Relaxed structures from a DFT study of rutile TiO2; (111) film clamped to the lattice of IrO2

They can include metastable forms, forms that only their symmetry keeps from distorting, and reference structures, such as a clean host or a free molecule. Many lattices were held, and may come from another functional. Learned potentials proposed many of the starting structures, and made any amorphous part.

A crystal, started in the rutile structure (TiO2), relaxed in PBEsol while clamped as a (111) film:
{"group": "Cm", "cell": {"a": 13.482, "b": 6.325, "c": 6.558, "beta": 118.07}, "sites": [["O", "2a", 0.0006, 0, 0.6938], ["O", "2a", 0.0015, 0, 0.3046], ["O", "2a", 0.0019, 0.5, 0.8089], ["O", "2a", 0.251, 0.5, 0.4481], ["O", "2a", 0.2513, 0, 0.9471], ["O", "2a", 0.2525, 0.5, 0.0586], ["O", "2a", 0.2529, 0, 0.557], ["O", "2a", 0.4994, 0, 0.1969], ["O", "4b", 0.1263, 0.1954, 0.1251], ["O", "4b", 0.1265, 0.3046, 0.6287], ["O", "4b", 0.3764, 0.3049, 0.8759], ["O", "4b", 0.3765, 0.1953, 0.3778], ["Ti", "2a", 0.0011, 0.5, 0.5244], ["Ti", "2a", 0.0015, 0, 0.9781], ["Ti", "2a", 0.1252, 0, 0.5984], ["Ti", "2a", 0.1259, 0.5, 0.1537], ["Ti", "2a", 0.2512, 0.5, 0.768], ["Ti", "2a", 0.2514, 0, 0.2351], ["Ti", "2a", 0.3751, 0.5, 0.3705], ["Ti", "2a", 0.3754, 0, 0.8795]]}

A crystal, started in the rutile structure (TiO2), relaxed in r2SCAN+rVV10 while clamped as a (111) film:
{"group": "Cm", "cell": {"a": 13.501, "b": 6.327, "c": 6.539, "beta": 117.82}, "sites": [["O", "2a", 0.0005, 0, 0.6941], ["O", "2a", 0.0018, 0.5, 0.8084], ["O", "2a", 0.0018, 0, 0.305], ["O", "2a", 0.2506, 0.5, 0.4477], ["O", "2a", 0.2512, 0, 0.9475], ["O", "2a", 0.2525, 0, 0.5564], ["O", "2a", 0.2526, 0.5, 0.058], ["O", "2a", 0.4997, 0, 0.1972], ["O", "4b", 0.1263, 0.1955, 0.1251], ["O", "4b", 0.1264, 0.3046, 0.6285], ["O", "4b", 0.3763, 0.3048, 0.8758], ["O", "4b", 0.3764, 0.1954, 0.3777], ["Ti", "2a", 0.0011, 0.5, 0.5227], ["Ti", "2a", 0.0014, 0, 0.9798], ["Ti", "2a", 0.1256, 0, 0.6021], ["Ti", "2a", 0.1262, 0.5, 0.1506], ["Ti", "2a", 0.2512, 0.5, 0.7638], ["Ti", "2a", 0.2514, 0, 0.2393], ["Ti", "2a", 0.3754, 0.5, 0.3688], ["Ti", "2a", 0.3756, 0, 0.8819]]}

A crystal, started in the rutile structure (TiO2), relaxed in r2SCAN+rVV10 while clamped as a (111) film:
{"group": "C2/m", "cell": {"a": 13.503, "b": 6.327, "c": 6.538, "beta": 117.81}, "sites": [["O", "4i", 0.0005, 0, 0.3039], ["O", "4i", 0.001, 0.5, 0.8049], ["O", "4i", 0.2489, 0, 0.9461], ["O", "4i", 0.2493, 0.5, 0.4423], ["O", "8j", 0.1249, 0.3047, 0.6234], ["O", "8j", 0.1251, 0.1955, 0.1265], ["Ti", "2a", 0, 0, 0], ["Ti", "2d", 0, 0.5, 0.5], ["Ti", "4i", 0.1244, 0.5, 0.1065], ["Ti", "4i", 0.1249, 0, 0.6426], ["Ti", "4i", 0.2498, 0, 0.2746]]}

A crystal, started in the rutile structure (TiO2), relaxed in LDA while clamped as a (111) film:
{"group": "Cm", "cell": {"a": 13.355, "b": 6.279, "c": 6.488, "beta": 117.72}, "sites": [["O", "2a", 0.0004, 0, 0.6941], ["O", "2a", 0.0018, 0, 0.3041], ["O", "2a", 0.0023, 0.5, 0.8087], ["O", "2a", 0.2503, 0, 0.9457], ["O", "2a", 0.2508, 0.5, 0.4489], ["O", "2a", 0.2522, 0.5, 0.0584], ["O", "2a", 0.2533, 0, 0.5563], ["O", "2a", 0.4991, 0, 0.1974], ["O", "4b", 0.1262, 0.1957, 0.1255], ["O", "4b", 0.1264, 0.3044, 0.628], ["O", "4b", 0.3763, 0.3047, 0.8763], ["O", "4b", 0.3763, 0.1955, 0.3771], ["Ti", "2a", 0.0011, 0.5, 0.5193], ["Ti", "2a", 0.0014, 0, 0.9834], ["Ti", "2a", 0.1257, 0, 0.6028], ["Ti", "2a", 0.1263, 0.5, 0.15], ["Ti", "2a", 0.2511, 0.5, 0.7658], ["Ti", "2a", 0.2514, 0, 0.2375], ["Ti", "2a", 0.3758, 0.5, 0.3731], ["Ti", "2a", 0.3759, 0, 0.8786]]}
